Relaxed structures: P63/mmc BaAgP(10-10) on F-43m ScNiSb(100)

2 cells of BaAgP(10-10) on 4 of ScNiSb(100), with [0001] along [01-1]; the film is strained by −3.2% and −4.3% in the plane and +2.5% along its normal. The learned potential PET-MAD placed the film on the substrate, for up to three pairs of terminations. DFT then relaxed up to 6 Å on each side of the interface, with the rest of the substrate held and the rest of the film rigid, and the same atoms of each slab alone.

The interface (24 Ag, 24 Ba, 32 Ni, 24 P, 32 Sb and 32 Sc atoms), relaxed in r2SCAN+rVV10:
168
Lattice="0 8.5783 0 -8.5783 0 0 0 0 64" pbc="T T F"
Ni -4.287 2.142 7.565
Ni -8.576 6.431 7.565
Sb -0.002 0.063 8.68
Sb -0.002 4.222 8.685
Sb -4.291 4.352 8.68
Sb -4.291 8.511 8.685
Sc -6.446 2.144 8.81
Sc -2.136 2.144 8.81
Sc -6.425 6.433 8.81
Sc -2.156 6.433 8.81
Ni -6.432 4.287 10.295
Ni -2.144 4.288 10.296
Ni -6.433 8.577 10.296
Ni -2.143 8.576 10.295
Sc -4.289 0.002 11.765
Sb -6.439 2.143 11.796
Sb -2.142 2.142 11.797
Sc -4.288 4.286 11.765
Sc 0 4.291 11.765
Sb -6.431 6.431 11.797
Sb -2.15 6.433 11.796
Sc -8.577 8.575 11.765
Ni -4.289 2.145 13.282
Ni 0 2.145 13.282
Ni -4.289 6.434 13.282
Ni 0 6.434 13.282
Sb -4.289 0 14.798
Sb 0 0 14.798
Sc -6.434 2.145 14.798
Sc -2.145 2.145 14.798
Sb -4.289 4.289 14.798
Sb 0 4.289 14.798
Sc -6.434 6.434 14.798
Sc -2.145 6.434 14.798
Ni -6.434 0 16.315
Ni -2.145 0 16.315
Ni -6.434 4.289 16.315
Ni -2.145 4.289 16.315
Sc -4.289 0 17.831
Sc 0 0 17.831
Sb -6.434 2.145 17.831
Sb -2.145 2.145 17.831
Sc -4.289 4.289 17.831
Sc 0 4.289 17.831
Sb -6.434 6.434 17.831
Sb -2.145 6.434 17.831
Ni -4.289 2.145 19.348
Ni 0 2.145 19.348
Ni -4.289 6.434 19.348
Ni 0 6.434 19.348
Sb -4.289 0 20.864
Sb 0 0 20.864
Sc -6.434 2.145 20.864
Sc -2.145 2.145 20.864
Sb -4.289 4.289 20.864
Sb 0 4.289 20.864
Sc -6.434 6.434 20.864
Sc -2.145 6.434 20.864
Ni -6.434 0 22.381
Ni -2.145 0 22.381
Ni -6.434 4.289 22.381
Ni -2.145 4.289 22.381
Sc -4.289 0 23.897
Sc 0 0 23.897
Sb -6.434 2.145 23.897
Sb -2.145 2.145 23.897
Sc -4.289 4.289 23.897
Sc 0 4.289 23.897
Sb -6.434 6.434 23.897
Sb -2.145 6.434 23.897
Ni -4.289 2.145 25.413
Ni 0 2.145 25.413
Ni -4.289 6.434 25.413
Ni 0 6.434 25.413
Sb -4.29 0.006 26.906
Sc -6.44 2.156 26.931
Sc -2.139 2.156 26.932
Sb -4.29 4.284 26.937
Sb -0.001 4.294 26.938
Sc -6.429 6.422 26.932
Sc -2.151 6.422 26.932
Sb -0.001 8.572 26.906
Ni -2.146 0 28.372
Ni -6.435 8.577 28.372
Ni -6.435 4.289 28.452
Ni -2.146 4.289 28.452
Sc -4.29 0.031 29.91
Sc -0.002 8.547 29.91
Sb -6.464 2.045 29.985
Sb -2.118 2.045 29.986
Sc -4.291 4.069 29.952
Sc -0.002 4.511 29.954
Sb -6.407 6.533 29.988
Sb -2.175 6.533 29.987
Ni -0.002 2.471 31.372
Ni -4.291 6.107 31.372
Ag -6.435 4.282 31.814
Ag -2.148 4.287 31.814
P -0.003 4.135 32.981
P -4.293 4.446 32.983
Ba -6.394 2.005 34.105
Ba -2.195 2.003 34.1
Ba -6.484 6.577 34.092
Ba -2.105 6.576 34.097
P -0.006 0.041 35.502
Ag -0.006 4.234 35.509
Ag -4.295 4.348 35.509
P -4.295 8.535 35.502
P -6.439 4.287 36.789
P -2.15 4.287 36.789
Ag -6.439 8.576 36.847
Ag -2.15 8.577 36.847
Ba -4.294 2.144 38.136
Ba -0.005 2.144 38.136
Ba -4.295 6.433 38.136
Ba -0.006 6.433 38.136
Ag -6.44 4.288 39.465
Ag -2.151 4.288 39.465
P -6.44 8.577 39.452
P -2.151 8.577 39.452
P -4.295 4.289 40.801
P -0.005 4.289 40.801
Ag -4.296 8.577 40.789
Ag -0.007 8.577 40.789
Ba -6.439 2.144 42.118
Ba -2.15 2.144 42.118
Ba -6.44 6.433 42.118
Ba -2.151 6.433 42.118
Ag -4.296 4.288 43.447
Ag -0.007 4.288 43.447
P -4.295 8.577 43.434
P -0.006 8.577 43.434
P -6.439 4.289 44.783
P -2.15 4.289 44.783
Ag -6.441 8.577 44.771
Ag -2.152 8.577 44.771
Ba -4.294 2.144 46.1
Ba -0.005 2.144 46.1
Ba -4.295 6.433 46.1
Ba -0.006 6.433 46.1
Ag -6.44 4.288 47.429
Ag -2.151 4.288 47.429
P -6.44 8.577 47.416
P -2.151 8.577 47.416
P -4.295 4.289 48.765
P -0.005 4.289 48.765
Ag -4.296 8.577 48.754
Ag -0.007 8.577 48.754
Ba -6.439 2.144 50.082
Ba -2.15 2.144 50.082
Ba -6.44 6.433 50.082
Ba -2.151 6.433 50.082
P -4.297 0 51.437
P -0.008 0 51.437
Ag -4.296 4.284 51.376
Ag -0.007 4.284 51.376
Ag -6.441 0.002 52.744
Ag -2.152 0.002 52.744
P -6.442 4.286 52.755
P -2.153 4.286 52.755
Ba -4.294 2.203 54.063
Ba -0.005 2.203 54.063
Ba -4.294 6.371 54.058
Ba -0.005 6.371 54.058
P -6.447 8.572 55.349
P -2.158 8.572 55.349
Ag -4.306 8.573 56.442
Ag -0.016 8.573 56.442

The strained slab of P63/mmc BaAgP(10-10) alone (24 Ag, 24 Ba and 24 P atoms), relaxed in r2SCAN+rVV10:
72
Lattice="0 8.5783 0 -8.5783 0 0 0 0 38.4" pbc="T T F"
Ag -6.442 4.284 6.898
Ag -2.152 4.284 6.898
P -4.297 4.286 7.961
P -0.008 4.286 7.961
Ba -6.441 2.078 9.251
Ba -2.152 2.078 9.251
Ba -6.442 6.492 9.252
Ba -2.153 6.492 9.252
Ag -4.297 4.284 10.554
Ag -0.008 4.284 10.554
P -4.297 8.575 10.579
P -0.008 8.575 10.579
P -6.442 4.286 11.876
P -2.153 4.286 11.876
Ag -6.441 8.574 11.932
Ag -2.152 8.574 11.932
Ba -4.297 2.141 13.225
Ba -0.008 2.141 13.225
Ba -4.298 6.43 13.225
Ba -0.009 6.43 13.225
P -6.442 8.574 14.541
P -2.153 8.574 14.541
Ag -6.443 4.285 14.553
Ag -2.154 4.285 14.553
P -4.297 4.286 15.89
P -0.008 4.286 15.89
Ag -4.299 8.574 15.878
Ag -0.01 8.574 15.878
Ba -6.442 2.141 17.207
Ba -2.152 2.141 17.207
Ba -6.443 6.43 17.207
Ba -2.154 6.43 17.207
Ag -4.298 4.285 18.536
Ag -0.009 4.285 18.536
P -4.298 8.574 18.523
P -0.009 8.574 18.523
P -6.442 4.286 19.872
P -2.153 4.286 19.872
Ag -6.444 8.574 19.86
Ag -2.155 8.574 19.86
Ba -4.297 2.141 21.189
Ba -0.008 2.141 21.189
Ba -4.298 6.43 21.189
Ba -0.009 6.43 21.189
Ag -6.443 4.285 22.518
Ag -2.154 4.285 22.518
P -6.442 8.574 22.505
P -2.153 8.574 22.505
Ag -4.299 8.574 23.843
Ag -0.01 8.574 23.843
P -4.297 4.286 23.854
P -0.008 4.286 23.854
Ba -6.442 2.141 25.171
Ba -2.152 2.141 25.171
Ba -6.443 6.43 25.171
Ba -2.154 6.43 25.171
Ag -4.299 4.281 26.465
Ag -0.01 4.281 26.465
P -4.3 8.575 26.526
P -0.011 8.575 26.526
P -6.444 4.284 27.844
P -2.155 4.284 27.844
Ag -6.444 8.577 27.833
Ag -2.155 8.577 27.833
Ba -4.297 6.368 29.147
Ba -0.007 6.368 29.147
Ba -4.297 2.2 29.152
Ba -0.008 2.2 29.152
P -6.45 8.569 30.438
P -2.161 8.569 30.438
Ag -4.308 8.57 31.531
Ag -0.019 8.57 31.531
